Relaxed structures: Pm-3m Ti3AlN(100) on Fm-3m Cu(100)

5 cells of Ti3AlN(100) on 13 of Cu(100), with [02-1] along [015]; the film is strained by −1.0% and −1.0% in the plane and +1.3% along its normal. The learned potential PET-MAD placed the film on the substrate, for up to three pairs of terminations. DFT then relaxed up to 6 Å on each side of the interface, with the rest of the substrate held and the rest of the film rigid, and the same atoms of each slab alone.

The interface (15 Al, 91 Cu, 15 N and 45 Ti atoms), relaxed in r2SCAN+rVV10:
166
Lattice="-7.5718 -5.0479 0 5.0479 -7.5718 0 0 0 38.4" pbc="T T F"
Cu -2.524 -10.097 7.648
Cu 0 -10.097 7.648
Cu -5.048 -7.573 7.648
Cu -2.524 -7.573 7.648
Cu 0 -7.573 7.648
Cu 2.524 -7.573 7.648
Cu -5.048 -5.049 7.648
Cu -2.524 -5.049 7.648
Cu 0 -5.049 7.648
Cu 2.524 -5.049 7.648
Cu -2.524 -2.525 7.648
Cu 0 -2.525 7.648
Cu 0 -0.001 7.648
Cu -1.263 -11.359 9.366
Cu -3.787 -8.835 9.366
Cu -1.263 -8.835 9.366
Cu 1.261 -8.835 9.366
Cu -6.31 -6.311 9.366
Cu -3.787 -6.311 9.366
Cu -1.263 -6.311 9.366
Cu 1.261 -6.311 9.366
Cu 3.785 -6.311 9.366
Cu -3.787 -3.787 9.366
Cu -1.263 -3.787 9.366
Cu 1.261 -3.787 9.366
Cu -1.263 -1.263 9.366
Cu -2.523 -10.095 11.144
Cu 0.001 -10.095 11.144
Cu -5.047 -7.571 11.144
Cu -2.523 -7.571 11.144
Cu 0.001 -7.571 11.144
Cu 2.525 -7.571 11.144
Cu -7.571 -5.047 11.144
Cu -5.047 -5.047 11.144
Cu -2.523 -5.047 11.144
Cu 0.001 -5.047 11.144
Cu 2.525 -5.047 11.144
Cu -2.523 -2.523 11.144
Cu 0.001 -2.523 11.144
Cu -1.262 -11.358 12.898
Cu -3.786 -8.834 12.898
Cu -1.262 -8.834 12.898
Cu 1.262 -8.834 12.898
Cu -6.31 -6.31 12.898
Cu -3.786 -6.31 12.898
Cu -1.262 -6.31 12.898
Cu 1.262 -6.31 12.898
Cu 3.786 -6.31 12.898
Cu -3.786 -3.786 12.898
Cu -1.262 -3.786 12.898
Cu 1.262 -3.786 12.898
Cu -1.262 -1.262 12.898
Cu -2.522 -2.524 14.644
Cu -2.505 -12.592 14.657
Cu -2.547 -10.063 14.698
Cu -0.042 -10.078 14.661
Cu -5.027 -7.604 14.7
Cu -2.557 -7.592 14.699
Cu -0.026 -7.551 14.656
Cu 2.542 -7.528 14.661
Cu -5.068 -5.075 14.656
Cu -2.54 -5.089 14.662
Cu 0.028 -5.066 14.657
Cu 2.556 -5.024 14.7
Cu 0.043 -2.541 14.662
Cu 1.244 -8.769 16.319
Cu -3.85 -3.806 16.32
Cu -1.238 -3.849 16.324
Cu -1.198 -1.241 16.323
Cu -1.298 -11.305 16.431
Cu -6.276 -6.358 16.433
Cu -1.31 -6.342 16.431
Cu 1.314 -6.272 16.432
Cu -1.283 -8.787 16.508
Cu -3.831 -6.328 16.511
Cu 3.829 -6.286 16.515
Cu 1.283 -3.828 16.518
Cu -3.787 -8.831 16.618
Cu -2.526 -2.525 17.807
Cu 0.148 -9.969 18.195
Cu 2.65 -7.721 18.204
Cu 0.144 -7.505 18.158
Cu -0.139 -5.121 18.171
Cu -5.12 -4.902 18.164
Cu -2.65 -4.899 18.198
Cu -0.151 -2.649 18.207
Cu 0.067 -0.136 18.164
Cu -2.335 -10.028 18.402
Cu -5.234 -7.618 18.404
Cu -2.579 -7.379 18.398
Cu 2.583 -5.231 18.408
Al -3.782 -8.816 20.217
Ti -2.524 -2.493 20.22
Al -0.326 -10.961 20.338
Ti -0.993 -8.258 20.272
Al 1.639 -7.214 20.334
Ti 4.345 -6.558 20.272
Ti -4.333 -6.025 20.272
Al -1.636 -5.351 20.339
Ti 0.998 -4.316 20.272
Al 0.335 -1.616 20.335
N -3.046 -11.589 22.349
Ti 0.725 -9.122 22.334
Ti 3.476 -8.27 22.335
N -1.004 -8.073 22.348
N -4.519 -6.032 22.349
N 1.011 -4.498 22.349
Ti -3.469 -4.302 22.333
Ti -0.718 -3.447 22.335
N -2.521 -2.499 22.305
Ti -2.048 -9.836 22.361
Ti -5.516 -7.785 22.361
Ti -2.757 -7.076 22.36
Ti 0.002 -6.285 22.374
Ti 2.763 -5.497 22.36
Ti -6.307 -5.026 22.375
Ti -3.034 -11.58 24.439
Al -0.246 -10.835 24.428
Al -3.782 -8.81 24.441
Ti -1.012 -8.06 24.439
Al 1.764 -7.298 24.429
Ti -4.53 -6.038 24.439
Al -1.757 -5.273 24.428
Ti 1.019 -4.511 24.439
Ti -2.52 -2.5 24.416
Al 0.253 -1.736 24.429
N -3.025 -11.586 26.519
Ti -2.015 -9.819 26.526
Ti 0.761 -9.061 26.528
Ti 3.538 -8.305 26.526
N -1.006 -8.053 26.519
Ti -5.549 -7.8 26.526
Ti -2.772 -7.042 26.528
Ti 0.004 -6.285 26.526
N -4.539 -6.034 26.519
Ti 2.78 -5.527 26.528
Ti -6.306 -5.023 26.528
N 1.014 -4.519 26.519
Ti -3.529 -4.266 26.526
Ti -0.753 -3.508 26.528
N -2.52 -2.5 26.519
Ti -3.022 -11.584 28.597
Al -0.245 -10.826 28.604
Al -3.779 -8.806 28.604
Ti -1.003 -8.05 28.597
Al 1.774 -7.292 28.604
Ti -4.536 -6.031 28.597
Al -1.76 -5.273 28.604
Ti 1.016 -4.517 28.597
Ti -2.517 -2.498 28.597
Al 0.259 -1.74 28.604
Ti -2.015 -9.819 30.484
Ti 0.765 -9.06 30.484
Ti 3.538 -8.305 30.484
Ti -5.548 -7.8 30.484
Ti -2.768 -7.041 30.484
Ti 0.004 -6.285 30.484
Ti 2.784 -5.527 30.484
Ti -6.302 -5.022 30.484
Ti -3.529 -4.266 30.484
Ti -0.749 -3.508 30.484
N -3.022 -11.587 30.823
N -1.003 -8.053 30.823
N -4.536 -6.034 30.823
N 1.017 -4.52 30.823
N -2.517 -2.501 30.823

The strained slab of Pm-3m Ti3AlN(100) alone (15 Al, 15 N and 45 Ti atoms), relaxed in r2SCAN+rVV10:
75
Lattice="-7.5718 -5.0479 0 5.0479 -7.5718 0 0 0 24" pbc="T T F"
Ti -3.024 -11.582 6.756
Al -0.248 -10.825 6.77
Al -3.781 -8.806 6.77
Ti -1.005 -8.049 6.756
Al 1.771 -7.292 6.77
Ti -4.539 -6.029 6.756
Al -1.762 -5.272 6.77
Ti 1.014 -4.515 6.756
Ti -2.52 -2.496 6.756
Al 0.257 -1.739 6.77
N -3.024 -11.582 8.769
Ti -2.015 -9.816 8.822
Ti 0.762 -9.058 8.821
Ti 3.538 -8.301 8.822
N -1.005 -8.049 8.769
Ti -5.548 -7.796 8.822
Ti -2.772 -7.039 8.821
Ti 0.004 -6.282 8.822
N -4.539 -6.029 8.769
Ti 2.781 -5.525 8.821
Ti -6.306 -5.02 8.821
N 1.014 -4.515 8.769
Ti -3.529 -4.263 8.822
Ti -0.753 -3.506 8.821
N -2.52 -2.496 8.769
Ti -3.025 -11.582 10.852
Al -0.248 -10.825 10.855
Al -3.782 -8.806 10.855
Ti -1.005 -8.049 10.852
Al 1.771 -7.292 10.855
Ti -4.539 -6.029 10.852
Al -1.762 -5.273 10.855
Ti 1.014 -4.515 10.852
Ti -2.52 -2.496 10.852
Al 0.257 -1.739 10.855
N -3.024 -11.583 12.93
Ti -2.014 -9.816 12.937
Ti 0.762 -9.058 12.939
Ti 3.538 -8.302 12.937
N -1.005 -8.05 12.93
Ti -5.548 -7.797 12.937
Ti -2.772 -7.039 12.939
Ti 0.005 -6.282 12.937
N -4.538 -6.031 12.93
Ti 2.781 -5.525 12.939
Ti -6.305 -5.02 12.939
N 1.014 -4.516 12.93
Ti -3.529 -4.263 12.937
Ti -0.753 -3.505 12.939
N -2.519 -2.497 12.93
Ti -3.021 -11.581 15.008
Al -0.245 -10.823 15.015
Al -3.778 -8.803 15.015
Ti -1.002 -8.047 15.008
Al 1.774 -7.289 15.015
Ti -4.536 -6.028 15.008
Al -1.759 -5.27 15.015
Ti 1.017 -4.514 15.008
Ti -2.517 -2.495 15.008
Al 0.26 -1.736 15.015
Ti -2.014 -9.816 16.895
Ti 0.766 -9.057 16.895
Ti 3.538 -8.302 16.895
Ti -5.548 -7.797 16.895
Ti -2.768 -7.038 16.895
Ti 0.005 -6.282 16.895
Ti 2.785 -5.524 16.895
Ti -6.301 -5.019 16.895
Ti -3.529 -4.263 16.895
Ti -0.748 -3.505 16.895
N -3.021 -11.584 17.234
N -1.002 -8.05 17.234
N -4.535 -6.031 17.234
N 1.017 -4.517 17.234
N -2.516 -2.498 17.234

The interface (15 Al, 91 Cu, 15 N and 45 Ti atoms), relaxed in r2SCAN+rVV10:
166
Lattice="-7.5718 -5.0479 0 5.0479 -7.5718 0 0 0 38.4" pbc="T T F"
Cu -2.524 -10.097 7.654
Cu 0 -10.097 7.654
Cu -5.048 -7.573 7.654
Cu -2.524 -7.573 7.654
Cu 0 -7.573 7.654
Cu 2.524 -7.573 7.654
Cu -5.048 -5.049 7.654
Cu -2.524 -5.049 7.654
Cu 0 -5.049 7.654
Cu 2.524 -5.049 7.654
Cu -2.524 -2.525 7.654
Cu 0 -2.525 7.654
Cu 0 -0.001 7.654
Cu -1.263 -11.359 9.372
Cu -3.787 -8.835 9.372
Cu -1.263 -8.835 9.372
Cu 1.261 -8.835 9.372
Cu -6.31 -6.311 9.372
Cu -3.787 -6.311 9.372
Cu -1.263 -6.311 9.372
Cu 1.261 -6.311 9.372
Cu 3.785 -6.311 9.372
Cu -3.787 -3.787 9.372
Cu -1.263 -3.787 9.372
Cu 1.261 -3.787 9.372
Cu -1.263 -1.263 9.372
Cu -2.523 -10.095 11.15
Cu 0.001 -10.095 11.15
Cu -5.047 -7.571 11.15
Cu -2.523 -7.571 11.15
Cu 0.001 -7.571 11.15
Cu 2.525 -7.571 11.15
Cu -7.571 -5.047 11.15
Cu -5.047 -5.047 11.15
Cu -2.523 -5.047 11.15
Cu 0.001 -5.047 11.15
Cu 2.525 -5.047 11.15
Cu -2.523 -2.523 11.15
Cu 0.001 -2.523 11.15
Cu -1.262 -11.358 12.904
Cu -3.786 -8.834 12.904
Cu -1.262 -8.834 12.904
Cu 1.262 -8.834 12.904
Cu -6.31 -6.31 12.904
Cu -3.786 -6.31 12.904
Cu -1.262 -6.31 12.904
Cu 1.262 -6.31 12.904
Cu 3.786 -6.31 12.904
Cu -3.786 -3.786 12.904
Cu -1.262 -3.786 12.904
Cu 1.262 -3.786 12.904
Cu -1.262 -1.262 12.904
Cu -2.578 -10.06 14.637
Cu 0.035 -10.04 14.637
Cu -4.992 -5.082 14.637
Cu -0.035 -0.054 14.637
Cu -5.044 -7.603 14.674
Cu 2.492 -7.576 14.674
Cu -2.528 -7.54 14.674
Cu 0.028 -7.506 14.709
Cu -2.458 -5.076 14.709
Cu 2.459 -5.019 14.708
Cu -0.029 -2.589 14.709
Cu -2.493 -2.52 14.674
Cu 0 -5.048 14.784
Cu -1.261 -11.357 16.213
Cu -1.293 -8.804 16.298
Cu -6.279 -6.338 16.296
Cu 3.757 -6.341 16.296
Cu -3.756 -3.754 16.298
Cu -3.865 -8.777 16.505
Cu 1.317 -8.754 16.506
Cu -3.707 -6.365 16.507
Cu -1.319 -1.34 16.506
Cu -1.154 -6.391 16.657
Cu 1.344 -6.201 16.656
Cu -1.343 -3.892 16.656
Cu 1.155 -3.703 16.655
Cu -2.606 -10.265 17.951
Cu -0.171 -10.013 17.954
Cu -7.401 -5.129 17.95
Cu -4.966 -4.876 17.953
Cu -1.999 -8.059 18.488
Cu 0.495 -7.582 18.488
Cu -5.572 -7.082 18.484
Cu 3.015 -7.041 18.488
Cu -2.535 -5.536 18.487
Cu 2.538 -4.55 18.489
Cu -3.01 -3.042 18.484
Cu -0.491 -2.509 18.488
Cu 0.002 -5.045 18.593
Ti 2.526 -8.829 20.288
Ti -3.787 -7.564 20.288
Ti -3.11 -10.533 20.359
Ti -0.443 -9.5 20.36
Ti -7.123 -5.631 20.357
Ti -4.456 -4.593 20.358
N 0.719 -7.862 20.512
N -2.819 -5.758 20.512
N 2.822 -4.324 20.512
N -0.715 -2.221 20.512
N -1.26 -11.351 20.579
Ti -1.03 -6.722 20.563
Ti 1.682 -6.073 20.564
Ti -1.677 -4.012 20.562
Ti 1.032 -3.363 20.564
Ti -1.26 -11.351 22.622
Ti -4.709 -9.328 22.617
Al -2.022 -8.564 22.575
Ti 0.764 -7.902 22.617
Al 3.525 -7.065 22.575
Al -5.546 -6.566 22.575
Ti -2.858 -5.802 22.617
Al 0.002 -5.042 22.621
Al -3.521 -3.017 22.575
Ti -0.759 -2.182 22.617
Ti -1.013 -6.816 24.637
Ti 1.778 -6.057 24.637
Ti -1.772 -4.026 24.638
Ti 1.017 -3.267 24.637
N -1.26 -11.351 24.712
Ti -3.025 -10.339 24.671
Ti -0.247 -9.586 24.672
Ti 2.526 -8.828 24.671
N 0.758 -7.815 24.712
Ti -3.784 -7.565 24.671
N -2.773 -5.797 24.712
Ti -4.543 -4.792 24.671
N 2.776 -4.285 24.712
N -0.754 -2.266 24.712
Ti 0.252 -0.497 24.671
Ti -1.259 -11.353 26.78
Al -2.019 -8.573 26.758
Ti 0.76 -7.82 26.78
Al 3.534 -7.059 26.758
Al -5.552 -6.554 26.758
Ti -2.774 -5.801 26.78
Al 0.001 -5.04 26.758
Ti 2.779 -4.286 26.78
Al -3.533 -3.021 26.758
Ti -0.755 -2.267 26.78
N -1.264 -11.35 28.849
Ti -3.032 -10.342 28.844
Ti -0.252 -9.585 28.842
Ti 2.521 -8.827 28.844
N 0.755 -7.816 28.849
Ti -3.786 -7.566 28.842
Ti -1.013 -6.808 28.844
Ti 1.767 -6.051 28.842
N -2.778 -5.797 28.849
Ti -4.546 -4.789 28.844
N 2.774 -4.283 28.849
Ti -1.767 -4.032 28.842
Ti 1.006 -3.275 28.844
N -0.759 -2.264 28.849
Ti 0.252 -0.499 28.842
Al -2.018 -8.574 30.823
Al 3.534 -7.06 30.823
Al -5.552 -6.555 30.823
Al 0.001 -5.041 30.823
Al -3.533 -3.022 30.823
Ti -1.263 -11.353 30.878
Ti 0.756 -7.82 30.878
Ti -2.778 -5.801 30.878
Ti 2.775 -4.286 30.878
Ti -0.759 -2.267 30.878

The strained slab of Pm-3m Ti3AlN(100) alone (15 Al, 15 N and 45 Ti atoms), relaxed in r2SCAN+rVV10:
75
Lattice="-7.5718 -5.0479 0 5.0479 -7.5718 0 0 0 24" pbc="T T F"
N -1.257 -11.347 6.745
N 0.763 -7.814 6.744
N -2.771 -5.794 6.744
N 2.782 -4.28 6.745
N -0.752 -2.261 6.744
Ti -3.023 -10.337 7.061
Ti -0.248 -9.58 7.061
Ti 2.53 -8.823 7.061
Ti -3.781 -7.56 7.062
Ti -1.004 -6.803 7.062
Ti 1.772 -6.046 7.062
Ti -4.538 -4.784 7.062
Ti -1.762 -4.028 7.061
Ti 1.015 -3.27 7.062
Ti 0.257 -0.494 7.062
Al -3.529 -3.018 8.95
Ti -1.256 -11.345 8.971
Al -2.014 -8.57 8.95
Ti 0.764 -7.814 8.971
Al 3.539 -7.056 8.95
Al -5.548 -6.551 8.95
Ti -2.771 -5.793 8.971
Al 0.005 -5.037 8.95
Ti 2.782 -4.28 8.971
Ti -0.753 -2.261 8.971
N -1.257 -11.346 11.048
N 0.762 -7.813 11.048
N -2.771 -5.793 11.048
N 2.781 -4.279 11.048
N -0.752 -2.26 11.048
Ti -3.022 -10.335 11.052
Ti -0.246 -9.58 11.052
Ti 2.529 -8.823 11.052
Ti -3.78 -7.56 11.052
Ti -1.004 -6.803 11.051
Ti 1.775 -6.047 11.052
Ti -4.538 -4.784 11.052
Ti -1.76 -4.028 11.053
Ti 1.015 -3.27 11.052
Ti 0.257 -0.493 11.052
Ti -1.255 -11.348 13.134
Al -2.014 -8.568 13.112
Ti 0.764 -7.815 13.134
Al 3.539 -7.054 13.112
Al -5.548 -6.549 13.112
Ti -2.769 -5.795 13.134
Al 0.005 -5.035 13.112
Ti 2.783 -4.281 13.134
Al -3.528 -3.015 13.112
Ti -0.75 -2.262 13.134
N -1.259 -11.345 15.203
Ti -3.028 -10.336 15.198
Ti -0.248 -9.58 15.196
Ti 2.525 -8.822 15.198
N 0.76 -7.811 15.203
Ti -3.782 -7.561 15.196
Ti -1.008 -6.803 15.198
Ti 1.771 -6.046 15.196
N -2.774 -5.792 15.203
Ti -4.542 -4.784 15.198
N 2.779 -4.278 15.203
Ti -1.762 -4.027 15.196
Ti 1.011 -3.27 15.198
N -0.755 -2.259 15.203
Ti 0.257 -0.494 15.196
Ti -1.259 -11.348 17.232
Al -2.014 -8.569 17.177
Ti 0.76 -7.815 17.232
Al 3.539 -7.055 17.177
Al -5.547 -6.55 17.177
Ti -2.773 -5.796 17.232
Al 0.005 -5.036 17.177
Ti 2.779 -4.281 17.232
Al -3.528 -3.016 17.177
Ti -0.754 -2.262 17.232
